Relaxed structures: amorphous Nb28W22Te50 oxide

A learned potential made each cell by melting and quenching, and DFT then relaxed it at 0 K.

A cell of the glass, with its volume free (Nb8O71Te15W7), relaxed in r2SCAN+rVV10:
101
Lattice="11.5801 0 0 0 11.5801 0 0 0 11.5801" pbc="T T T"
O 5.43 7.973 0.221
W 6.363 4.33 0.446
O 7.331 5.969 0.419
O 10.443 1.603 0.614
O 10.365 5.984 0.59
O 2.235 3.632 0.725
O 8.48 3.772 0.788
Te 0.296 4.657 0.784
O 5.114 1.183 1.332
O 9.234 10.472 1.264
O 4.868 10.119 1.686
O 3.51 7.246 1.953
Te 9.311 2.645 2.086
O 6.001 3.948 2.092
O 1.011 5.82 2.051
Nb 5.08 8.203 2.131
O 7.17 8.928 2.174
O 10.794 3.724 2.43
O 7.125 11.535 2.717
Te 5.208 0.007 2.773
W 8.457 10.036 2.797
O 3.365 4.678 2.947
O 2.532 11.074 2.943
Nb 2.378 6.338 3.318
O 5.897 6.961 3.273
O 9.631 8.76 3.422
O 1.733 8.127 3.67
O 9.71 11.406 3.712
O 4.158 9.127 3.843
Te 4.22 3.324 3.908
O 8.532 3.354 3.965
W 2.48 9.81 4.138
O 0.292 1.329 4.414
O 0.455 10.064 4.486
O 1.265 5.538 4.713
O 5.431 4.389 4.797
O 3.763 6.594 4.761
O 7.631 10.05 4.793
O 7.567 5.746 4.926
W 10.955 0.009 5.069
Nb 5.576 6.393 5.104
Te 10.762 8.267 5.05
O 2.803 3.265 5.224
Te 7.78 1.004 5.485
Te 0.964 3.873 5.487
W 8.589 4.421 5.476
O 10.261 4.938 5.47
O 5.561 1.565 5.586
O 2.796 10.54 5.761
O 9.081 7.585 5.902
O 6.352 7.967 5.938
O 10.106 9.806 5.962
O 9.613 0.763 6.153
O 7.987 2.73 6.329
Te 7.911 9.033 6.374
O 0.7 8.111 6.617
O 0.587 11.578 6.74
O 5.292 5.705 6.975
O 7.084 0.274 7.08
O 1.313 4.527 7.217
O 3.391 1.329 7.274
Nb 5.28 1.263 7.409
O 8.184 4.804 7.408
Nb 2.213 11.38 7.513
O 10.713 3.105 7.635
O 4.555 10.758 7.823
O 5.923 3.042 8.009
O 4.107 7.857 8.158
Te 1.027 7.554 8.327
O 11.299 6.144 8.385
Te 7.757 3.332 8.537
O 2.348 9.684 8.49
W 11.527 4.238 8.65
Te 5.102 6.279 8.703
O 3.504 5.371 9.054
O 11.321 8.797 9.082
O 1.722 0.612 9.235
Te 4.244 9.509 9.193
O 5.992 0.854 9.28
O 6.33 8.68 9.27
O 9.982 1.101 9.512
O 1.155 3.437 9.706
O 10.096 4.427 9.9
O 7.361 4.664 9.907
O 9.108 7.269 10.122
O 3.524 2.601 10.198
O 9.061 10.018 10.244
O 3.961 0.045 10.76
Nb 2.903 4.416 10.751
Te 10.528 8.965 10.81
Te 2.468 1.166 10.851
O 1.478 5.693 10.939
W 9.751 0.363 11.03
Nb 8.985 5.658 10.95
Te 7.035 8.752 11.028
Nb 6.006 0.757 11.074
O 11.298 10.727 11.087
O 6.253 2.709 11.196
O 6.307 10.463 11.211
O 7.975 0.782 11.346
O 4.716 4.936 11.454

A cell of the glass, with its volume free (Nb8O68Te15W6), relaxed in r2SCAN+rVV10:
97
Lattice="11.3024 0 0 0 11.3024 0 0 0 11.3024" pbc="T T T"
O 6.817 10.208 0.041
O 7.612 1.519 0.243
Te 6.98 3.283 0.197
O 9.513 11.051 0.253
O 1.927 0.277 0.475
O 4.297 10.33 0.533
Nb 2.946 5.169 0.766
Nb 1.041 7.884 0.753
O 10.93 3.804 1.33
O 7.095 5.88 1.428
Nb 8.016 10.876 1.437
O 5.614 2.943 1.465
O 8.32 3.604 1.509
Te 5.774 7.202 1.455
O 10.652 8.229 1.555
O 2.074 9.098 1.704
W 2.946 10.877 1.728
O 1.153 6.089 1.753
O 4.319 6.033 1.879
O 2.219 3.949 2.104
O 3.839 1.118 2.21
O 8.388 9.325 2.34
O 8.852 0.902 2.614
O 6.332 11.27 2.553
O 9.782 5.741 2.657
Te 0.458 4.671 2.781
Te 8.197 4.787 3.004
O 1.687 0.058 3.221
Nb 5.236 2.133 3.217
O 4.035 9.866 3.195
Te 9.864 8.212 3.276
O 6.086 7.418 3.588
O 7.033 2.367 3.765
O 10.651 9.853 3.758
O 9.413 3.437 3.887
O 0.533 7.29 3.934
O 4.43 3.499 4.088
Te 5.592 10.346 4.066
W 8.806 1.675 4.271
O 10.594 1.221 4.593
Nb 0.614 11.032 4.648
O 5.004 0.743 4.67
O 2.306 5.487 4.662
O 8.107 0.023 4.969
O 3.749 7.666 5.028
Te 5.411 6.507 5.098
W 1.892 7.547 5.115
O 1.623 9.334 5.143
O 8.38 8.697 5.205
Te 2.684 3.781 5.347
O 7.508 5.854 5.376
O 9.96 6.703 5.913
O 8.309 2.385 6.054
O 1.459 0.547 6.162
W 8.361 7.128 6.407
O 10.564 10.519 6.449
O 6.133 7.608 6.454
Nb 8.734 10.181 6.467
O 3.931 4.344 6.637
O 1.369 7.128 6.743
O 1.237 3.892 6.758
Te 10.674 3.653 7.048
Te 7.043 1.936 7.438
O 10.723 1.85 7.532
O 7.839 0.173 7.571
O 8.348 8.746 7.615
Nb 0.583 0.192 7.864
O 1.359 9.713 8.022
O 8.465 6.217 8.093
O 3.951 6.914 8.445
O 10.685 7.611 8.603
O 3.898 2.66 8.741
O 8.031 2.778 8.717
O 10.87 4.472 8.709
Te 3.666 4.654 8.684
O 5.554 4.956 8.661
Te 1.228 7.974 8.787
O 1.526 1.368 9.027
Te 5.737 7.004 8.954
O 5.384 9.244 9.094
O 10.53 11.014 9.113
O 6.102 0.719 9.485
O 3.653 0.05 9.629
W 9.463 6.504 9.716
Te 9.223 0.836 9.995
Te 2.967 1.717 10.161
W 5.367 10.598 10.216
O 10.4 2.251 10.484
O 8.998 4.893 10.47
O 8.503 7.647 10.55
O 0.817 8.861 10.489
O 1.502 4.131 10.744
Nb 10.979 4.091 10.742
O 4.046 4.392 10.803
O 11.073 6.214 10.764
O 5.387 6.885 10.829
O 2.47 6.801 11.198

A cell of the glass, with its volume free (Nb8O69Te14W7), relaxed in r2SCAN+rVV10:
98
Lattice="11.3512 0 0 0 11.3512 0 0 0 11.3512" pbc="T T T"
O 5.841 8.987 0.081
O 10.36 9.224 0.103
Te 1.292 0.633 0.447
Te 7.419 1.427 0.415
O 8.697 0.033 0.547
O 4.213 1.12 0.595
Nb 4.867 10.475 0.571
W 3.712 2.84 0.75
O 7.83 7.842 0.698
O 3.152 9.818 0.671
O 10.377 5.916 0.763
Nb 9.693 7.749 0.865
O 5.701 3.124 0.963
O 4.017 4.802 0.969
O 7.903 4.986 1.055
Te 9.63 4.304 1.483
O 1.253 4.572 1.503
Nb 6.051 4.926 1.583
O 2.403 7.39 1.854
O 6.202 11.314 1.883
O 0.807 9.86 1.952
O 0.74 1.444 2.135
O 7.859 1.999 2.17
O 5.357 6.671 2.27
O 3.164 2.681 2.426
Nb 2.358 9.28 2.478
W 1.793 5.812 2.622
O 4.665 9.28 2.611
O 9.776 8.087 2.686
O 2.911 11.219 3.089
O 6.518 4.489 3.327
O 9.389 4.776 3.29
W 5.848 8.098 3.285
O 7.382 9.118 3.275
Nb 7.179 0.608 3.441
O 0.363 6.29 3.416
Te 1.877 1.288 3.695
O 7.466 6.811 3.769
O 8.829 0.093 3.932
O 2.842 5.131 4.007
O 2.083 8.636 4.314
O 0.5 0.017 4.367
Nb 8.927 8.291 4.435
O 6.611 2.037 4.574
Te 7.949 5.164 4.61
O 6.2 10.819 4.835
O 5.235 7.886 4.926
O 10.16 2.002 5.21
O 10.115 9.544 5.21
O 9.291 6.718 5.294
W 10.343 0.104 5.439
O 0.889 3.7 5.361
O 3.893 2.074 5.566
Te 2.345 4.791 5.942
O 7.626 8.854 5.947
O 6.228 5.517 5.999
O 1.399 6.389 6.043
Nb 2.371 8.239 6.119
Te 5.57 2.442 6.161
O 3.518 9.601 6.456
W 6.925 10.494 6.463
O 3.716 6.835 6.647
O 8.545 11.245 6.594
Te 10.909 3.02 6.77
O 10.265 4.813 6.852
O 11.129 0.256 6.959
O 6.018 0.824 7.038
Te 5.564 6.956 6.954
O 8.901 2.718 7.332
O 1.11 8.725 7.482
O 5.912 9.752 7.835
O 1.633 4.141 8.044
Te 9.602 6.193 8.293
Te 4.045 10.61 8.395
O 5.142 5.681 8.493
O 3.498 8.879 8.973
O 6.774 2.779 9.054
W 8.491 2.897 9.09
O 8.518 4.84 9.073
O 10.949 10.053 9.135
O 11.274 6.079 9.2
O 2.078 10.936 9.237
O 8.919 0.986 9.312
Te 1.39 9.167 9.326
O 10.688 3.318 9.367
Te 0.829 4.401 9.7
O 8.06 9.719 9.837
O 9.049 7.238 9.966
O 3.969 3.585 10.131
O 4.945 10.991 10.09
W 4.409 5.348 10.152
O 2.947 6.28 10.163
Te 7.177 8.092 10.245
Nb 9.627 10.839 10.203
O 11.013 0.798 11.003
O 8.608 2.812 11.088
O 5.88 5.977 11.082
O 2.006 2.375 11.266

A cell of the glass, with its volume free (Nb8O68Te15W6), relaxed in r2SCAN+rVV10:
97
Lattice="11.3039 0 0 0 11.3039 0 0 0 11.3039" pbc="T T T"
O 5.033 3.869 0.004
O 6.636 6.071 0.311
O 4.275 8.177 0.595
Te 9.241 7.745 0.82
Te 1.933 3.691 0.861
O 0.395 11.287 0.917
O 10.342 9.282 1.14
W 5.871 4.759 1.221
O 1.661 8.924 1.248
O 8.478 11.05 1.16
O 9.887 1.923 1.318
W 2.657 7.501 1.542
O 7.43 3.722 1.623
O 5.836 9.921 1.648
Te 6.468 0.38 1.697
O 4.506 0.961 1.718
O 0.42 4.325 1.726
O 10.342 6.635 1.808
O 4.45 5.844 1.958
Nb 10.197 11.271 2.004
O 8.083 8.211 2.246
O 2.368 2.508 2.269
O 1.625 6.486 2.622
O 5.114 3.421 2.904
O 3.717 8.005 3.098
O 6.715 5.517 3.233
Nb 11.187 5.535 3.238
Te 4.039 1.958 3.253
O 10.733 1.14 3.48
O 10.809 10.025 3.516
Te 7.722 3.909 3.577
O 9.387 4.772 3.584
Nb 5.107 6.841 3.585
O 5.87 0.874 3.987
O 7.871 10.346 4.127
O 6.322 8.135 4.159
Te 8.192 8.527 4.238
O 0.833 4.464 4.439
O 10.983 6.974 4.515
Te 0.646 11.238 4.453
O 4.441 5.979 5.001
O 1.255 9.462 5.392
O 4.24 10.737 5.468
Te 6.215 11.299 5.612
O 8.028 1.476 5.824
O 7.069 4.245 5.757
O 2.051 6.937 5.91
Nb 0.3 8.008 5.995
O 11.112 0.332 6.085
Te 1.218 3.447 6.13
O 10.411 2.932 6.37
O 7.463 8.256 6.411
O 5.577 1.639 6.536
O 2.967 4.469 6.5
O 9.999 8.944 6.46
O 4.184 8.194 6.644
W 3.491 6.225 6.722
O 0.412 5.045 6.874
Te 9.578 1.354 7.01
W 6.81 2.993 7.008
Te 3.486 9.875 7.01
O 9.788 6.572 7.24
O 5.263 6.108 7.446
Te 8.683 8.136 7.777
O 0.774 7.883 7.869
O 8.34 2.762 7.98
O 4.964 10.582 8.027
O 1.375 2.984 8.082
O 2.876 0.823 8.18
Te 10.314 4.945 8.164
O 5.848 3.695 8.266
O 2.847 6.409 8.466
O 7.695 11.051 8.544
O 7.66 6.518 8.743
Te 5.87 6.243 9.248
Te 4.405 0.846 9.323
O 10.667 2.007 9.293
Nb 1.408 1.627 9.372
O 0.14 5.628 9.49
Nb 1.389 7.209 9.522
O 5.424 8.082 9.519
O 0.883 11.134 9.604
O 2.009 8.911 10.039
O 9.856 10.426 10.155
W 8.142 10.946 10.232
O 2.996 1.858 10.449
O 11.04 8.046 10.419
O 4.021 10.604 10.432
O 8.388 1.557 10.481
O 7.367 9.288 10.684
O 9.397 4.185 10.808
W 9.889 2.539 10.926
Nb 0.468 9.763 10.911
O 6.308 0.198 11.028
Nb 5.354 9.369 11.032
O 0.712 2.655 11.091
O 2.263 6.539 11.303

A cell of the glass, with its volume free (Nb8O69Te14W7), relaxed in r2SCAN+rVV10:
98
Lattice="11.4503 0 0 0 11.4503 0 0 0 11.4503" pbc="T T T"
O 5.172 4.545 0.215
O 8.492 8.387 0.175
O 8.76 2.007 0.501
O 4.227 9.093 0.649
O 11.278 2.603 0.823
Te 6.47 5.84 0.832
O 1.585 5.864 0.8
W 7.964 0.47 0.863
O 6.074 0.675 0.871
Te 2.232 10.999 0.91
O 9.634 4.889 1.295
O 9.195 10.688 1.533
O 0.836 0.391 1.846
O 5.134 6.87 1.846
Nb 8.54 8.864 2.111
O 6.859 4.69 2.238
O 2.333 9.591 2.202
W 3.987 8.305 2.315
O 6.939 9.482 2.302
W 0.606 2.256 2.427
O 2.387 2.364 2.495
O 8.291 6.88 2.58
O 7.514 0.816 2.776
Te 1.25 5.868 2.8
Te 5.641 0.543 2.883
O 2.851 4.842 2.867
O 0.374 4.043 3
O 5.048 2.338 3.086
O 2.741 7.266 3.109
Te 8.556 5.137 3.317
O 4.717 9.136 3.631
O 9.679 9.002 3.731
O 11.064 1.713 3.849
Nb 3.64 3.455 3.886
O 0.338 10.835 4.445
O 10.025 6.034 4.595
Te 1.123 9.134 4.62
O 3.015 0.606 4.662
O 7.508 2.737 4.656
O 4.776 4.808 4.682
O 9.129 11.409 4.756
O 6.301 0.281 4.903
O 7.376 5.551 4.861
O 1.275 5.956 4.951
O 7.525 8.789 5.084
O 2.359 3.182 5.164
Nb 9.33 9.582 5.52
W 10.968 0.75 5.604
W 7.799 1.277 5.6
Te 11.232 5.104 5.708
O 4.607 2.392 5.814
O 11.196 8.599 5.843
Te 6.187 4.449 5.901
O 2.423 9.592 5.86
O 9.676 1.945 6.124
W 3.123 1.487 6.165
Te 6.268 9.698 6.174
O 1.028 1.352 6.334
O 7.778 10.714 6.725
O 10.508 10.87 6.744
O 5.866 6.06 6.952
O 7.227 1.814 7.16
O 11.045 6.173 7.237
O 9.294 8.484 7.226
O 3.69 11.444 7.178
Te 7.638 6.759 7.483
O 6.609 8.459 7.608
O 7.998 4.583 7.868
O 1.362 8.482 7.95
Nb 2.738 9.907 7.857
O 2.828 2.31 8.031
Nb 11.046 8.041 7.988
O 4.007 8.55 8.166
O 1.197 11.019 8.437
O 5.146 4.116 8.778
Te 7.769 3.264 9.196
O 10.592 9.509 9.28
O 2.465 5.297 9.354
O 7.759 7.001 9.368
Te 1.74 2.668 9.501
O 9.59 2.856 9.461
O 11.179 7.094 9.678
O 3.31 10.232 9.793
Te 7.889 9.017 9.926
Te 11.442 11.105 9.871
W 4.21 4.8 10.044
O 4.709 6.552 10.083
Nb 4.159 8.599 10.147
O 6.056 8.978 10.316
O 1.587 1.071 10.499
O 11.368 4.666 10.544
Nb 1.211 6.26 10.465
O 2.442 7.71 10.504
O 3.154 3.24 10.639
O 8.033 4.429 10.738
O 7.873 11.041 10.722
Nb 9.933 3.8 11.343
O 0.906 10.095 11.271

A cell of the glass, with its volume free (Nb8O68Te15W6), relaxed in r2SCAN+rVV10:
97
Lattice="11.3604 0 0 0 11.3604 0 0 0 11.3604" pbc="T T T"
Te 0.345 1.928 0.024
Te 3.823 8.541 0.149
O 3.074 10.28 0.209
O 1.941 5.79 0.311
W 6.987 7.468 0.451
O 10.022 1.513 0.795
O 7.432 2.433 0.926
O 8.716 7.285 1.222
Nb 0.956 10.011 1.168
O 5.299 3.752 1.347
O 6.281 8.808 1.284
Te 9.777 5.626 1.424
O 11.309 4.164 1.622
O 1.277 2.032 1.663
O 8.339 11.258 1.741
O 6.572 6.101 1.827
O 2.198 8.48 1.822
Te 4.755 5.423 1.997
O 10.716 10.159 2.014
O 10.919 6.756 2.402
Te 3.604 0.573 2.496
O 2.95 4.017 2.52
Te 6.64 2.716 2.62
O 1.851 10.796 2.741
O 5.629 1.168 2.757
W 1.246 3.709 2.843
Te 9.71 0.61 2.896
O 4.271 10.314 3.24
O 8.432 1.976 3.413
O 4.081 7.609 3.626
Nb 2.899 8.919 3.612
Te 8.369 8.977 3.742
O 5.15 5.017 3.838
O 1.056 5.218 3.881
O 3.101 1.501 4.018
O 9.682 5.172 4.004
O 0.899 2.6 4.249
O 1.236 7.973 4.317
O 9.02 10.676 4.264
Nb 11.221 6.764 4.353
O 9.747 8.043 4.57
Te 8.512 4.18 5.057
Te 3.7 5.493 5.162
O 7.284 8.72 5.264
O 3.589 3.66 5.62
O 2.897 9.508 5.595
Nb 2.272 2.207 5.713
O 9.775 3.052 5.921
O 6.445 2.561 6.022
O 6.598 11.217 5.979
O 1.356 0.516 6.173
O 4.055 1.003 6.159
O 11.217 6.156 6.183
O 8.42 5.512 6.428
O 5.125 5.886 6.376
O 1.077 3.588 6.508
W 5.645 1.265 6.853
Nb 6.735 9.559 6.913
W 2.032 10.347 6.934
O 2.536 5.861 6.963
O 5.318 8.517 7.236
O 0.685 9.401 7.433
Nb 0.889 5.182 7.454
O 2.659 2.142 7.73
Te 9.614 2.436 7.888
O 8.349 9.496 7.92
Te 4.856 6.548 8.196
O 7.382 3.841 8.335
O 10.078 4.315 8.314
Nb 8.442 5.587 8.327
O 3.121 10.568 8.338
O 5.919 11.052 8.261
O 6.715 6.515 8.363
O 11.154 1.747 8.527
O 5.125 2.09 8.461
O 9.372 7.124 8.678
O 4.607 4.665 8.888
W 3.359 3.219 8.997
O 1.858 4.222 9.048
O 0.699 6.516 8.969
Te 9.38 9.01 9.44
Te 4.675 11.163 9.781
O 8.314 2.187 10.048
O 4.959 9.306 10.053
Te 6.95 3.567 10.175
O 2.623 7.878 10.201
O 8.981 10.87 10.201
O 8.057 5.104 10.441
O 7.851 8.427 10.375
O 3.268 2.418 10.534
W 0.986 6.868 10.717
O 6.318 0.18 10.946
O 5.601 6.8 10.856
O 0.8 0.108 11.225
O 10.648 6.092 11.155
Nb 8.069 0.649 11.339
O 0.385 8.537 11.345
